Relaxed surfaces of Zr2Ge (I4/mcm)

Miller indices refer to the conventional cell with roughly a = 6.6 Å, c = 5.3 Å. A slab's termination, or an adsorbate's site, needn't be the most stable one. Unless it was free, the lattice is the bulk crystal's, which may come from another functional.

A (101) slab (8 Ge and 16 Zr atoms), relaxed in PBEsol:
24
Lattice="5.3784 0 0 1.3389 5.2091 0 0 0 30.3484" pbc="T T F"
Zr 4.682 4.93 7.673
Ge 0.691 0.516 7.756
Zr 2.058 2.903 8.372
Zr 4.652 2.312 9.54
Ge 6.111 4.722 9.99
Zr 2.072 0.28 10.339
Zr 2.031 2.883 11.664
Ge 4.728 3.655 12.047
Zr 4.8 0.857 12.453
Zr 1.944 0.203 13.744
Ge 3.369 2.615 14.136
Zr 6.057 3.396 14.53
Zr 4.723 0.792 15.818
Ge 2.032 1.574 16.213
Zr 3.457 3.986 16.604
Zr 5.979 3.332 17.896
Ge 0.673 0.534 18.302
Zr 3.371 1.306 18.685
Zr 3.33 3.909 20.01
Ge 6.007 4.675 20.358
Zr 0.749 1.877 20.808
Zr 3.343 1.286 21.977
Ge 4.71 3.672 22.593
Zr 2.058 4.468 22.675

A (112) slab (10 Ge and 20 Zr atoms), relaxed in PBEsol:
30
Lattice="5.3784 0 0 0 9.3222 0 0 0 25.7542" pbc="T T F"
Zr 2.05 2.331 7.778
Ge 0.675 4.672 8.049
Ge 0.675 9.311 8.049
Zr 3.353 5.453 8.343
Zr 3.353 8.53 8.343
Zr 4.687 2.331 9.02
Zr 0.743 6.992 9.642
Zr 2.048 0.863 10.531
Zr 2.048 3.798 10.531
Ge 4.757 4.671 10.572
Ge 4.757 9.312 10.572
Zr 3.267 6.992 11.223
Zr 4.788 2.331 12.158
Ge 3.37 4.678 12.877
Zr 0.681 5.562 12.877
Zr 0.681 8.422 12.877
Ge 3.37 9.306 12.877
Zr 1.952 2.331 13.597
Zr 3.473 6.992 14.531
Zr 4.692 0.863 15.223
Zr 4.692 3.798 15.223
Ge 1.984 4.671 15.182
Ge 1.984 9.312 15.182
Zr 0.619 6.992 16.113
Zr 2.054 2.331 16.735
Zr 3.387 5.453 17.411
Zr 3.387 8.53 17.411
Ge 0.686 4.672 17.706
Ge 0.686 9.311 17.706
Zr 4.69 2.331 17.976

A (211) slab (10 Ge and 20 Zr atoms), relaxed in PBEsol:
30
Lattice="5.3784 0 0 1.3618 8.3905 0 0 0 26.6272" pbc="T T F"
Ge 2.18 7.336 7.477
Zr 4.752 3.68 7.895
Zr 2.028 1.493 8.13
Zr 4.754 6.947 8.265
Zr 1.982 4.817 8.605
Ge 4.746 0.938 8.667
Ge 3.38 2.885 10.123
Zr 2.122 7.475 10.333
Zr 4.738 5.308 10.659
Zr 0.683 2.42 10.779
Zr 3.299 0.268 11.091
Ge 2.048 4.834 11.396
Ge 6.066 6.77 12.678
Zr 3.46 2.937 12.926
Zr 0.69 0.789 13.214
Zr 3.372 6.29 13.413
Zr 5.981 4.142 13.701
Ge 3.374 0.309 13.949
Ge 2.014 2.245 15.231
Zr 6.142 6.811 15.536
Zr 3.38 4.659 15.848
Zr 4.703 1.771 15.968
Zr 3.302 7.995 16.294
Ge 0.682 4.194 16.505
Zr 2.08 2.262 18.022
Ge 4.695 6.141 17.96
Zr 4.687 0.133 18.363
Zr 2.035 5.586 18.497
Zr 4.689 3.4 18.732
Ge 3.245 8.134 19.15

A (001) slab (10 Ge and 20 Zr atoms), relaxed in PBEsol:
30
Lattice="6.5918 0 0 0 6.5918 0 0 0 28.4172" pbc="T T F"
Ge 0 0 7.613
Zr 2.249 1.031 8.928
Zr 5.56 2.249 8.928
Zr 1.031 4.342 8.928
Zr 4.342 5.56 8.928
Ge 3.296 3.296 10.076
Ge 0 0 10.184
Zr 4.335 1.043 11.492
Zr 1.043 2.257 11.492
Zr 5.549 4.335 11.492
Zr 2.257 5.549 11.492
Ge 0 0 12.882
Ge 3.296 3.296 12.86
Zr 2.284 1.019 14.209
Zr 5.573 2.284 14.209
Zr 1.019 4.308 14.209
Zr 4.308 5.573 14.209
Ge 0 0 15.535
Ge 3.296 3.296 15.557
Zr 4.335 1.043 16.925
Zr 1.043 2.257 16.925
Zr 5.549 4.335 16.925
Zr 2.257 5.549 16.925
Ge 0 0 18.234
Ge 3.296 3.296 18.341
Zr 2.249 1.031 19.489
Zr 5.56 2.249 19.489
Zr 1.031 4.342 19.489
Zr 4.342 5.56 19.489
Ge 0 0 20.804

A (110) slab (6 Ge and 12 Zr atoms), relaxed in PBEsol with the first 6 atoms held:
18
Lattice="5.3784 0 0 2.7007 4.6512 0 0 0 27.5283" pbc="T T F"
Zr 2.02 1.163 12.161
Ge 4.709 1.163 13.037
Ge 3.37 3.488 13.037
Zr 6.059 3.488 13.912
Zr 0.759 0.437 15.367
Zr 3.281 1.889 15.367
Zr 6.059 3.488 7.738
Ge 4.709 1.163 8.346
Ge 3.37 3.488 8.346
Zr 2.02 1.163 9.245
Zr 4.792 2.759 10.691
Zr 7.327 4.218 10.691
Zr 6.059 3.488 16.857
Ge 4.709 1.163 17.685
Ge 3.37 3.488 17.685
Zr 2.02 1.163 18.702
Zr 4.803 2.765 19.925
Zr 7.315 4.212 19.925

A (312) slab (14 Ge and 28 Zr atoms), relaxed in PBEsol:
42
Lattice="5.3784 0 0 0.023 13.1696 0 0 0 26.114" pbc="T T F"
Zr 3.374 3.192 7.676
Zr 0.78 5.259 7.796
Ge 0.701 2.439 8.014
Ge 3.509 8.948 8.084
Zr 3.377 6.243 8.698
Zr 0.707 8.429 8.78
Zr 4.724 11.308 9.201
Zr 2.048 0.385 9.354
Ge 2.072 10.69 9.617
Ge 4.777 4.085 9.841
Zr 4.629 1.324 10.265
Zr 2.072 3.497 10.38
Zr 0.723 6.367 10.807
Zr 3.474 8.555 10.91
Ge 3.419 5.763 11.44
Ge 0.692 12.318 11.426
Zr 0.627 9.572 11.868
Zr 3.373 11.731 11.996
Zr 2.02 1.414 12.421
Zr 4.802 3.592 12.574
Ge 4.705 0.803 13.045
Ge 2.035 7.424 13.069
Zr 1.939 4.635 13.54
Zr 4.72 6.814 13.693
Zr 3.39 9.666 14.118
Zr 0.758 11.825 14.246
Ge 3.321 2.465 14.674
Ge 0.693 9.079 14.688
Zr 3.289 12.842 15.204
Zr 0.639 1.861 15.307
Zr 4.669 4.73 15.734
Zr 2.111 6.903 15.849
Ge 1.964 4.142 16.273
Ge 4.691 10.707 16.497
Zr 4.692 7.842 16.76
Zr 2.039 10.089 16.913
Zr 0.677 12.968 17.334
Zr 3.363 1.985 17.416
Ge 3.255 12.449 18.03
Ge 0.661 5.788 18.1
Zr 0.581 2.968 18.318
Zr 3.366 5.036 18.438

A (332) slab (16 Ge and 32 Zr atoms), relaxed in PBEsol:
48
Lattice="9.3222 0 0 0 9.3023 0 0 0 24.5829" pbc="T T F"
Ge 4.722 1.059 7.513
Ge 9.261 1.059 7.513
Zr 6.992 2.767 7.599
Zr 5.598 5.912 7.763
Zr 8.385 5.912 7.763
Zr 6.992 8.902 7.838
Ge 0.049 3.462 8.811
Ge 4.613 3.462 8.811
Zr 2.331 1.843 8.892
Zr 2.331 5.176 8.907
Zr 0.786 8.15 8.967
Zr 3.875 8.15 8.967
Zr 5.529 1.172 10.251
Zr 8.455 1.172 10.251
Zr 6.992 4.217 10.323
Ge 0 5.797 10.33
Ge 4.661 5.797 10.33
Zr 6.992 7.392 10.253
Zr 2.331 0.426 11.477
Zr 0.895 3.483 11.563
Zr 3.766 3.483 11.563
Zr 2.331 6.546 11.699
Ge 4.667 8.141 11.656
Ge 9.316 8.141 11.656
Ge 0.006 1.161 12.927
Ge 4.655 1.161 12.927
Zr 6.992 2.757 12.884
Zr 5.556 5.819 13.02
Zr 8.427 5.819 13.02
Zr 6.992 8.876 13.106
Zr 2.331 1.91 14.33
Ge 0 3.505 14.253
Ge 4.661 3.505 14.253
Zr 2.331 5.085 14.26
Zr 0.867 8.13 14.332
Zr 3.794 8.13 14.332
Zr 5.448 1.153 15.616
Zr 8.536 1.153 15.616
Zr 6.992 4.127 15.676
Zr 6.992 7.459 15.691
Ge 4.71 5.84 15.772
Ge 9.274 5.84 15.772
Zr 2.331 0.401 16.745
Zr 0.937 3.39 16.82
Zr 3.724 3.39 16.82
Zr 2.331 6.535 16.984
Ge 0.061 8.243 17.07
Ge 4.6 8.243 17.07

A (111) slab (24 Ge and 48 Zr atoms), relaxed in PBEsol:
72
Lattice="9.3222 0 0 0 14.2168 0 0 0 25.5575" pbc="T T F"
Zr 0.918 4.648 7.764
Zr 3.743 4.648 7.764
Ge 0.029 2.036 8.263
Ge 4.632 2.036 8.263
Zr 2.331 7.514 8.305
Ge 0.054 8.997 8.269
Ge 4.607 8.997 8.269
Zr 6.992 0.685 8.406
Zr 2.331 10.642 8.621
Zr 6.992 3.625 8.717
Zr 5.454 6.578 9.316
Zr 8.529 6.578 9.316
Zr 0.85 13.775 9.348
Zr 3.812 13.775 9.348
Zr 2.331 2.47 9.821
Zr 6.992 9.527 9.772
Ge 4.704 11.136 9.932
Ge 9.279 11.136 9.932
Ge 4.667 4.027 10.248
Ge 9.316 4.027 10.248
Zr 2.331 5.601 10.436
Zr 6.992 12.788 10.42
Zr 5.528 1.504 11.02
Zr 8.455 1.504 11.02
Zr 0.878 8.626 10.977
Zr 3.783 8.626 10.977
Zr 2.331 11.622 11.555
Zr 6.992 4.506 11.742
Ge 0.008 6.069 11.947
Ge 4.654 6.069 11.947
Ge 0.014 13.187 11.91
Ge 4.648 13.187 11.91
Zr 2.331 0.586 12.095
Zr 6.992 7.668 12.057
Zr 5.558 10.654 12.658
Zr 8.426 10.654 12.658
Zr 0.896 3.562 12.9
Zr 3.765 3.562 12.9
Zr 2.331 6.548 13.5
Zr 6.992 13.631 13.463
Ge 4.675 1.03 13.647
Ge 9.309 1.03 13.647
Ge 4.669 8.148 13.61
Ge 9.315 8.148 13.61
Zr 2.331 9.711 13.815
Zr 6.992 2.594 14.003
Zr 0.867 12.713 14.538
Zr 3.794 12.713 14.538
Zr 5.539 5.59 14.58
Zr 8.444 5.59 14.58
Zr 2.331 1.429 15.137
Zr 6.992 8.616 15.122
Ge 0.006 10.19 15.309
Ge 4.655 10.19 15.309
Ge 0.043 3.081 15.626
Ge 4.618 3.081 15.626
Zr 6.992 11.746 15.737
Zr 2.331 4.69 15.786
Zr 5.511 0.442 16.209
Zr 8.473 0.442 16.209
Zr 0.793 7.639 16.242
Zr 3.868 7.639 16.242
Zr 2.331 10.592 16.84
Zr 6.992 3.575 16.936
Zr 2.331 13.532 17.151
Ge 4.715 5.22 17.289
Ge 9.269 5.22 17.289
Zr 6.992 6.703 17.252
Ge 4.69 12.181 17.294
Ge 9.293 12.181 17.294
Zr 5.579 9.569 17.793
Zr 8.404 9.569 17.793

A (103) slab (12 Ge and 24 Zr atoms), relaxed in PBEsol:
36
Lattice="6.5918 0 0 -3.2959 10.2454 0 0 0 24.8201" pbc="T T F"
Zr 1.069 2.209 7.725
Ge -0.012 6.805 7.739
Zr 4.234 1.005 8.052
Ge 3.296 3.527 8.409
Zr -1.052 9.288 8.45
Zr 2.23 8.09 8.76
Zr 4.357 6.008 9.243
Ge -0.015 0.308 9.291
Zr 1.059 4.888 9.514
Zr 5.563 2.864 10.042
Ge -0.012 7.401 10.239
Zr 2.234 1.677 10.415
Zr 1.039 9.927 10.929
Ge 3.291 4.203 11.113
Zr -2.266 8.748 11.244
Zr 2.264 6.749 11.748
Ge -0.017 1.053 11.957
Zr -1.03 5.561 12.099
Zr 1.03 3.612 12.721
Ge 0.017 8.12 12.863
Zr 4.327 2.424 13.072
Zr 2.266 0.425 13.576
Ge 3.301 4.97 13.707
Zr 2.257 9.492 13.891
Zr -2.234 7.497 14.405
Ge 0.012 1.772 14.581
Zr 1.028 6.309 14.778
Zr -1.059 4.285 15.306
Ge 0.015 8.865 15.529
Zr 2.234 3.165 15.577
Zr 4.362 1.083 16.06
Ge 3.296 5.646 16.412
Zr -2.243 10.13 16.37
Zr 2.358 8.168 16.768
Ge 0.012 2.368 17.081
Zr -1.069 6.964 17.095

A (321) slab (12 Ge and 24 Zr atoms), relaxed in PBEsol with the first 15 atoms held:
36
Lattice="5.3784 0 0 -1.3159 12.5273 0 0 0 25.221" pbc="T T F"
Zr 2.02 2.488 10.746
Ge 3.37 4.972 10.799
Zr 0.782 11.641 10.961
Zr 4.62 0.462 11.501
Ge 2.031 7.131 11.664
Zr 3.382 9.615 11.717
Zr -0.658 6.805 12.477
Ge 0.692 9.289 12.529
Zr 4.798 3.431 12.692
Zr 1.942 4.779 13.232
Zr 2.02 1.405 13.447
Ge -0.646 11.448 13.395
Zr 2.043 11.122 14.207
Ge 4.709 1.079 14.26
Zr 2.121 7.748 14.422
Zr 0.717 3.067 7.72
Zr 3.285 4.242 8.152
Ge 0.852 10.966 8.185
Zr 3.365 1.09 8.3
Ge 0.699 0.592 8.983
Zr 3.415 10.717 9.05
Zr 3.445 7.375 9.312
Zr 0.657 8.725 9.79
Zr 0.676 5.339 9.89
Ge 4.723 2.806 10.02
Zr -0.76 9.092 14.948
Ge 3.403 3.245 15.182
Zr 4.717 5.74 15.226
Zr 0.737 2.822 15.891
Ge 2.014 5.38 16.031
Zr -0.589 12.065 16.1
Zr 3.334 0.767 16.578
Ge 0.635 7.605 16.92
Zr 1.99 10.027 16.869
Zr 3.343 7.39 17.468
Ge -0.787 9.854 17.709

A (321) slab (24 Ge and 48 Zr atoms), relaxed in PBEsol:
72
Lattice="5.3784 0 0 2.7466 25.0546 0 0 0 25.9237" pbc="T T F"
Zr 0.69 3.138 7.838
Ge 6.247 10.781 8.206
Ge 4.916 23.55 8.2
Zr 3.261 4.299 8.312
Zr 3.368 1.157 8.373
Zr 2.133 13.256 8.355
Ge 4.847 13.037 8.887
Ge 0.702 0.64 9.023
Zr 7.483 23.296 9.048
Zr 3.465 10.625 9.058
Zr 7.456 20.047 9.293
Zr 3.455 7.302 9.457
Ge 3.418 15.359 9.694
Zr 4.698 21.284 9.788
Zr 6.055 8.617 9.881
Zr 4.683 17.964 9.925
Zr 0.668 5.326 10.046
Ge 4.708 2.831 10.157
Zr 6.09 14.993 10.534
Ge 2.007 17.515 10.566
Zr 2.002 2.5 10.838
Zr 6.217 11.595 10.931
Ge 3.359 4.952 10.999
Zr 4.848 24.208 10.987
Zr 3.355 12.992 11.334
Zr 4.634 0.447 11.515
Ge 6.075 19.678 11.637
Zr 7.453 22.144 11.704
Ge 2.019 7.08 11.829
Zr 3.415 9.538 11.75
Zr 3.38 19.342 12.365
Zr 3.454 15.985 12.477
Ge 4.758 21.822 12.527
Zr 4.716 6.797 12.602
Ge 6.098 9.276 12.601
Zr 4.813 3.439 12.882
Zr 5.99 17.298 13.042
Ge 4.705 11.462 13.323
Zr 6.087 13.94 13.322
Zr 1.971 4.752 13.447
Ge 3.413 23.97 13.396
Zr 2.044 1.395 13.558
Ge 3.406 13.658 14.095
Zr 2.009 11.2 14.173
Zr 6.096 23.649 14.219
Ge 4.728 1.06 14.287
Zr 6.168 20.291 14.409
Zr 2.069 7.745 14.59
Ge 2.065 15.785 14.924
Zr 3.323 21.584 14.937
Zr 4.586 9.142 14.993
Zr 3.422 18.237 15.086
Ge 3.418 3.222 15.358
Zr 4.712 5.745 15.39
Ge 6.094 17.907 15.767
Zr 4.757 15.411 15.877
Zr 0.742 2.774 15.999
Zr 4.748 12.121 16.043
Zr 3.473 24.508 16.136
Ge 2.007 5.378 16.229
Zr 1.97 13.435 16.467
Zr 3.346 0.691 16.631
Zr 1.959 10.112 16.865
Ge 4.723 20.097 16.901
Zr 6.066 22.496 16.875
Ge 5.955 7.701 17.037
Zr 3.291 7.481 17.569
Zr 2.163 16.439 17.612
Zr 7.435 19.581 17.551
Ge 4.556 9.957 17.717
Ge 3.255 22.242 17.724
Zr 4.734 17.599 18.086
